Relaxed structures from a DFT study of interstitial Si inside the layer in free-standing monolayer 2H-WS2

They can include metastable forms and reference structures, such as a clean host or a free molecule. Learned potentials proposed many of the starting structures, and made any amorphous part.

A slab (S72SiW36, charge -1, net moment 1 μB), relaxed in HSE06:
109
Lattice="18.9535 0 0 -9.4768 16.4142 0 0 0 19" pbc="T T F"
S -7.532 15.344 7.685
S 7.533 15.344 7.685
S 0 2.038 7.786
S -6.248 12.727 7.937
S 6.249 12.727 7.937
S 3.194 1.838 7.968
S 6.34 1.83 7.985
S 9.477 1.829 7.995
S 12.614 1.83 7.985
S 15.76 1.838 7.968
S -1.597 4.576 7.965
S 1.598 4.576 7.965
S 4.751 4.571 7.978
S 7.902 4.569 7.987
S 11.052 4.569 7.987
S 14.203 4.571 7.979
S -3.157 7.298 7.977
S 0 7.292 7.977
S 3.158 7.298 7.977
S 6.319 7.304 7.978
S 9.477 7.306 7.979
S 12.635 7.304 7.978
S -4.718 10.022 7.974
S -1.571 10.024 7.98
S 1.572 10.024 7.98
S 4.719 10.022 7.974
S 7.895 10.043 7.962
S 11.059 10.043 7.961
S -3.127 12.757 7.976
S 0 12.76 7.988
S 3.128 12.757 7.976
S 9.477 12.805 7.962
S -4.658 15.505 7.972
S -1.558 15.5 7.99
S 1.559 15.5 7.99
S 4.659 15.505 7.973
W 9.477 16.251 8.395
W 6.351 0.001 9.546
W 12.603 0.001 9.546
W 1.601 2.744 9.508
W 4.755 2.744 9.533
W 7.903 2.747 9.549
W 11.051 2.747 9.549
W 14.199 2.744 9.533
W 17.353 2.744 9.508
W -3.162 5.478 9.533
W 0 5.463 9.525
W 3.162 5.478 9.533
W 6.324 5.484 9.54
W 9.477 5.486 9.542
W 12.63 5.484 9.54
W -4.734 8.207 9.536
W -1.577 8.203 9.538
W 1.578 8.203 9.538
W 4.734 8.208 9.536
W 7.898 8.226 9.53
W 11.056 8.226 9.53
W -6.3 10.941 9.52
W -3.145 10.937 9.538
W 0 10.935 9.544
W 3.145 10.937 9.538
W 6.301 10.941 9.52
W 9.477 10.971 9.505
W -7.794 13.707 9.461
W -4.707 13.664 9.524
W -1.568 13.674 9.548
W 1.569 13.674 9.548
W 4.708 13.664 9.524
W 7.795 13.707 9.461
W -6.268 16.412 9.502
W 6.268 16.412 9.502
W 9.477 0.003 9.555
Si 9.477 16.326 10.683
S 9.477 12.842 10.997
S 3.169 1.821 11.061
S 6.324 1.832 11.103
S 9.477 1.834 11.11
S 12.63 1.832 11.103
S 15.785 1.821 11.061
S -1.589 4.555 11.077
S 1.589 4.555 11.077
S 4.743 4.567 11.093
S 7.9 4.576 11.102
S 11.054 4.577 11.102
S 14.211 4.567 11.094
S -3.158 7.294 11.095
S 0 7.28 11.091
S 3.159 7.294 11.095
S 6.323 7.312 11.093
S 9.477 7.32 11.09
S 12.631 7.312 11.093
S -4.734 10.031 11.089
S -1.576 10.021 11.101
S 1.577 10.021 11.101
S 4.735 10.031 11.09
S 7.907 10.064 11.075
S 11.047 10.064 11.075
S -6.299 12.757 11.069
S -3.15 12.759 11.1
S 0 12.755 11.108
S 3.15 12.759 11.1
S 6.299 12.757 11.069
S -4.705 15.5 11.079
S -1.569 15.497 11.113
S 1.569 15.497 11.113
S 4.706 15.5 11.08
S 0 1.982 11.26
S -7.666 15.395 11.314
S 7.667 15.395 11.315

A slab (S72SiW36, charge +2), relaxed in rev-vdW-DF2:
109
Lattice="19.0394 0 0 -9.5197 16.4886 0 0 0 19" pbc="T T F"
S -0.001 2.11 7.67
S -7.695 15.432 7.67
S 7.695 15.433 7.672
S 3.196 1.846 7.924
S 6.361 1.839 7.924
S 9.519 1.834 7.932
S 12.677 1.839 7.925
S 15.842 1.846 7.925
S -1.608 4.601 7.929
S 1.607 4.601 7.929
S 4.773 4.59 7.925
S 7.937 4.583 7.932
S 11.101 4.583 7.932
S 14.266 4.59 7.925
S -3.177 7.334 7.932
S 0 7.329 7.931
S 3.176 7.334 7.932
S 6.348 7.327 7.933
S 9.519 7.323 7.932
S 12.69 7.327 7.933
S -4.757 10.07 7.932
S -1.586 10.076 7.934
S 1.586 10.077 7.934
S 4.756 10.07 7.932
S 7.931 10.059 7.926
S 11.107 10.059 7.925
S -6.34 12.795 7.929
S -3.173 12.824 7.931
S 0 12.823 7.933
S 3.172 12.824 7.931
S 6.339 12.796 7.929
S 9.519 12.796 7.925
S -4.733 15.58 7.928
S -1.58 15.572 7.931
S 1.579 15.572 7.931
S 4.733 15.58 7.929
W 0.001 0.002 8.476
W 3.172 0.008 9.492
W 6.357 0.009 9.504
W 9.519 0.003 9.51
W 12.682 0.009 9.504
W 15.867 0.009 9.493
W 1.594 2.744 9.493
W 17.444 2.745 9.493
W 4.774 2.756 9.5
W 7.937 2.752 9.51
W 11.101 2.752 9.51
W 14.264 2.756 9.5
W -0.001 5.492 9.504
W 3.186 5.501 9.505
W 6.352 5.498 9.51
W 9.519 5.496 9.512
W 12.686 5.498 9.51
W 15.852 5.501 9.505
W -1.588 8.244 9.51
W 1.587 8.244 9.51
W 4.763 8.242 9.512
W 7.934 8.237 9.511
W 11.104 8.237 9.51
W 14.276 8.242 9.511
W -3.175 10.992 9.509
W -0.001 10.992 9.511
W 3.174 10.992 9.51
W 6.348 10.978 9.505
W 9.519 10.974 9.501
W 12.69 10.978 9.505
W -4.764 13.742 9.503
W -1.587 13.741 9.509
W 1.586 13.741 9.509
W 4.763 13.742 9.504
W 7.94 13.735 9.494
W 11.098 13.735 9.493
Si -0.001 -0.001 10.83
S 3.183 1.837 11.06
S 6.351 1.838 11.085
S 9.519 1.834 11.089
S 12.687 1.838 11.085
S 15.856 1.838 11.061
S -1.601 4.583 11.073
S 1.6 4.582 11.073
S 4.767 4.581 11.085
S 7.936 4.581 11.09
S 11.103 4.581 11.09
S 14.271 4.581 11.086
S -3.176 7.329 11.086
S -0.001 7.323 11.085
S 3.175 7.329 11.086
S 6.348 7.326 11.09
S 9.519 7.324 11.091
S 12.69 7.326 11.09
S -4.761 10.074 11.086
S -1.588 10.076 11.087
S 1.587 10.076 11.088
S 4.76 10.074 11.086
S 7.935 10.068 11.086
S 11.103 10.068 11.086
S -6.351 12.811 11.072
S -3.178 12.827 11.084
S -0.001 12.825 11.087
S 3.177 12.827 11.085
S 6.351 12.811 11.073
S 9.52 12.812 11.062
S -4.752 15.583 11.071
S -1.586 15.574 11.085
S 1.585 15.574 11.086
S 4.751 15.584 11.072
S 0 2.073 11.328
S -7.725 15.451 11.329
S 7.723 15.451 11.33

A slab (S72SiW36, charge +1, net moment 1 μB), relaxed in rev-vdW-DF2:
109
Lattice="19.0394 0 0 -9.5197 16.4886 0 0 0 19" pbc="T T F"
S 0.044 2.132 7.677
S 7.649 15.406 7.708
S -7.656 15.459 7.679
S 6.362 1.841 7.949
S 12.674 1.835 7.938
S 15.842 1.848 7.917
S -1.602 4.606 7.929
S 1.617 4.621 7.934
S 4.776 4.589 7.95
S 11.1 4.582 7.946
S 14.267 4.589 7.931
S -3.174 7.338 7.935
S 0.004 7.336 7.941
S 9.518 7.323 7.947
S 12.691 7.327 7.94
S -4.753 10.071 7.935
S -1.583 10.078 7.943
S 1.586 10.077 7.949
S 7.927 10.058 7.939
S 11.108 10.061 7.932
S -6.333 12.799 7.929
S -3.165 12.824 7.94
S 0 12.824 7.949
S 3.163 12.819 7.946
S 6.321 12.778 7.935
S 9.522 12.795 7.919
S -4.711 15.579 7.934
S 1.574 15.571 7.949
S 4.708 15.574 7.935
S 3.205 1.85 7.951
S 9.518 1.834 7.953
S 7.936 4.582 7.955
S 3.18 7.337 7.952
S 6.347 7.326 7.954
S 4.752 10.066 7.95
S -1.576 15.574 7.951
W 9.496 16.479 8.417
W 6.361 0.007 9.525
W 9.52 0.003 9.531
W 12.676 0.005 9.52
W 15.841 0.013 9.485
W 17.449 2.747 9.484
W 1.593 2.779 9.499
W 4.778 2.759 9.526
W 7.939 2.752 9.532
W 11.103 2.753 9.525
W 14.268 2.754 9.503
W 0.005 5.499 9.509
W 3.187 5.506 9.525
W 6.353 5.499 9.533
W 9.522 5.497 9.528
W 12.69 5.498 9.517
W 15.858 5.505 9.505
W -4.761 8.244 9.515
W -1.587 8.245 9.516
W 1.586 8.247 9.525
W 4.763 8.243 9.532
W 7.936 8.239 9.526
W 11.107 8.24 9.518
W -3.173 10.991 9.516
W -0.001 10.992 9.525
W 3.171 10.99 9.527
W 6.343 10.975 9.521
W 9.519 10.979 9.505
W 12.697 10.981 9.506
W -4.755 13.743 9.509
W -1.585 13.739 9.524
W 1.583 13.739 9.527
W 4.753 13.736 9.513
W 7.931 13.711 9.486
W 11.105 13.737 9.485
W -6.317 16.479 9.499
Si 0.034 0.019 10.755
S 3.173 1.831 11.069
S 6.353 1.836 11.108
S 9.524 1.835 11.108
S 12.695 1.839 11.096
S 15.867 1.838 11.057
S -1.6 4.58 11.068
S 1.598 4.597 11.089
S 4.767 4.583 11.109
S 7.94 4.584 11.109
S 11.11 4.584 11.102
S 14.279 4.58 11.086
S -3.175 7.328 11.09
S -0.004 7.324 11.094
S 3.173 7.333 11.105
S 6.352 7.33 11.109
S 9.525 7.329 11.102
S 12.695 7.329 11.094
S -4.76 10.075 11.09
S -1.59 10.074 11.096
S 1.583 10.076 11.103
S 4.758 10.075 11.105
S 7.94 10.074 11.097
S 11.107 10.076 11.087
S -6.353 12.812 11.069
S -3.179 12.823 11.094
S -0.002 12.822 11.103
S 3.175 12.826 11.1
S 6.346 12.811 11.081
S 9.525 12.822 11.058
S -4.74 15.575 11.088
S -1.583 15.57 11.104
S 1.585 15.572 11.104
S 4.749 15.58 11.08
S 0.001 2.074 11.321
S -7.722 15.452 11.323
S 7.748 15.466 11.276

A slab (S72SiW36, net moment 2 μB), relaxed in rev-vdW-DF2:
109
Lattice="19.0394 0 0 -9.5197 16.4886 0 0 0 19" pbc="T T F"
S 0 2.177 7.707
S -7.635 15.401 7.707
S 7.636 15.402 7.707
S 3.199 1.847 7.947
S 15.84 1.848 7.946
S -1.613 4.636 7.947
S 1.613 4.636 7.947
S -6.312 12.774 7.946
S 6.312 12.775 7.946
S 9.52 12.795 7.946
S -4.699 15.568 7.947
S 4.699 15.569 7.946
S 6.362 1.837 7.964
S 9.52 1.834 7.974
S 12.677 1.837 7.963
S 4.772 4.592 7.964
S 7.937 4.583 7.975
S 11.102 4.583 7.974
S 14.268 4.592 7.963
S -3.177 7.344 7.969
S 0 7.346 7.965
S 3.177 7.343 7.969
S 6.347 7.328 7.974
S 9.52 7.324 7.974
S 12.692 7.328 7.974
S -4.749 10.066 7.969
S -1.583 10.079 7.971
S 1.583 10.079 7.971
S 4.749 10.066 7.968
S 7.929 10.061 7.963
S 11.111 10.061 7.963
S -3.158 12.816 7.965
S 0 12.821 7.971
S 3.158 12.816 7.964
S -1.572 15.569 7.969
S 1.572 15.569 7.968
W 0 0.001 8.352
W 6.365 0 9.539
W 12.674 0 9.538
W -1.597 2.785 9.496
W 1.596 2.785 9.496
W 4.77 2.754 9.531
W 7.936 2.751 9.549
W 11.103 2.751 9.548
W 14.27 2.754 9.53
W -3.183 5.513 9.539
W 0 5.51 9.529
W 3.182 5.513 9.539
W 6.35 5.498 9.549
W 12.689 5.498 9.548
W 4.76 8.245 9.55
W 7.933 8.241 9.548
W 11.106 8.241 9.548
W -1.587 8.25 9.547
W 1.587 8.25 9.547
W -6.337 10.977 9.539
W -3.168 10.99 9.547
W 0 10.993 9.55
W 3.168 10.99 9.547
W 6.337 10.977 9.538
W 9.52 10.981 9.53
W -7.907 13.714 9.496
W -4.748 13.734 9.529
W -1.582 13.738 9.547
W 1.582 13.738 9.547
W 4.748 13.734 9.528
W 7.907 13.715 9.495
W -6.31 16.479 9.496
W 6.31 16.48 9.495
W 9.52 0.001 9.55
W 9.52 5.497 9.552
W -4.76 8.245 9.55
Si 0 0.001 10.675
S 3.165 1.828 11.069
S 6.344 1.835 11.117
S 9.52 1.834 11.126
S 12.695 1.835 11.117
S 15.874 1.828 11.068
S -1.598 4.593 11.097
S 1.598 4.593 11.097
S 4.761 4.578 11.117
S 7.933 4.581 11.126
S 11.106 4.581 11.126
S 14.279 4.577 11.117
S -3.173 7.333 11.124
S 0 7.328 11.119
S 3.173 7.333 11.124
S 6.347 7.328 11.126
S 9.52 7.329 11.126
S 12.692 7.328 11.126
S -4.756 10.075 11.124
S -1.585 10.078 11.126
S 1.586 10.078 11.126
S 4.757 10.075 11.123
S 7.936 10.078 11.116
S 11.103 10.078 11.117
S -6.341 12.809 11.097
S -3.174 12.825 11.119
S 0 12.824 11.126
S 3.174 12.826 11.118
S 6.341 12.809 11.096
S 9.519 12.834 11.068
S -4.743 15.576 11.097
S -1.583 15.571 11.124
S 1.583 15.571 11.123
S 4.744 15.576 11.096
S 0 2.055 11.293
S -7.741 15.462 11.293
S 7.741 15.462 11.293

A slab (S72SiW36, charge -1, net moment 1 μB), relaxed in rev-vdW-DF2:
109
Lattice="19.0394 0 0 -9.5197 16.4886 0 0 0 19" pbc="T T F"
S -0.024 2.206 7.67
S -7.62 15.365 7.668
S 7.717 15.448 7.748
S 15.844 1.849 7.946
S -1.62 4.642 7.948
S 1.596 4.654 7.921
S -6.31 12.765 7.947
S 6.332 12.793 7.941
S 9.523 12.797 7.946
S -4.691 15.544 7.921
S 4.725 15.576 7.942
S 3.153 1.821 7.954
S 6.342 1.829 7.951
S 9.515 1.83 7.963
S 12.681 1.836 7.96
S 4.755 4.578 7.951
S 7.928 4.577 7.965
S 11.1 4.581 7.969
S 14.27 4.593 7.963
S -3.178 7.347 7.966
S 3.174 7.348 7.958
S 6.343 7.325 7.963
S 9.517 7.323 7.969
S 12.691 7.327 7.973
S -0.003 7.355 7.957
S -4.746 10.063 7.966
S -1.58 10.08 7.966
S 1.588 10.085 7.962
S 4.755 10.074 7.96
S 7.931 10.064 7.96
S 11.112 10.061 7.963
S -3.152 12.808 7.957
S 0.008 12.821 7.962
S 3.172 12.824 7.959
S -1.569 15.564 7.958
S 1.582 15.57 7.96
W 0.093 0.052 8.374
W 15.844 0.001 9.502
W 4.744 2.739 9.516
W 7.923 2.742 9.535
W 11.098 2.747 9.54
W -1.595 2.785 9.496
W 1.528 2.821 9.473
W 14.271 2.755 9.529
W -3.183 5.522 9.539
W 0.003 5.522 9.522
W 3.17 5.512 9.524
W 6.336 5.491 9.535
W 9.513 5.492 9.543
W 12.687 5.497 9.545
W -4.759 8.245 9.549
W 4.759 8.248 9.538
W 7.928 8.238 9.54
W 11.104 8.239 9.545
W -1.586 8.255 9.543
W 1.586 8.257 9.538
W -6.329 10.971 9.539
W -3.164 10.987 9.543
W 0.006 10.996 9.542
W 3.174 10.994 9.538
W 6.341 10.986 9.532
W 9.522 10.982 9.529
W -7.904 13.715 9.495
W -4.736 13.73 9.521
W -1.576 13.733 9.538
W 1.589 13.74 9.538
W 4.764 13.743 9.523
W 7.922 13.721 9.502
W -6.313 16.401 9.472
W -3.161 16.478 9.524
W 0.003 16.486 9.538
W 3.164 16.487 9.532
Si 0.061 0.034 10.675
S 3.12 1.801 11.03
S 6.323 1.826 11.1
S 9.51 1.83 11.113
S 12.692 1.833 11.109
S 15.874 1.836 11.074
S -1.598 4.603 11.092
S 1.591 4.603 11.093
S 4.743 4.563 11.1
S 7.92 4.573 11.111
S 11.099 4.576 11.118
S 14.278 4.579 11.114
S -3.171 7.338 11.124
S 0.002 7.336 11.114
S 3.172 7.333 11.109
S 6.34 7.321 11.113
S 9.513 7.324 11.118
S 12.689 7.326 11.122
S -4.751 10.073 11.124
S -1.578 10.081 11.121
S 1.592 10.082 11.118
S 4.76 10.078 11.113
S 7.934 10.076 11.109
S 11.105 10.075 11.114
S -6.332 12.804 11.092
S -3.166 12.823 11.114
S 0.007 12.826 11.118
S 3.184 12.831 11.108
S 6.352 12.816 11.095
S 9.528 12.829 11.073
S -4.738 15.565 11.093
S -1.583 15.569 11.109
S 1.588 15.572 11.113
S 4.755 15.581 11.095
S -0.014 2.08 11.331
S -7.725 15.436 11.332
S 7.78 15.485 11.284
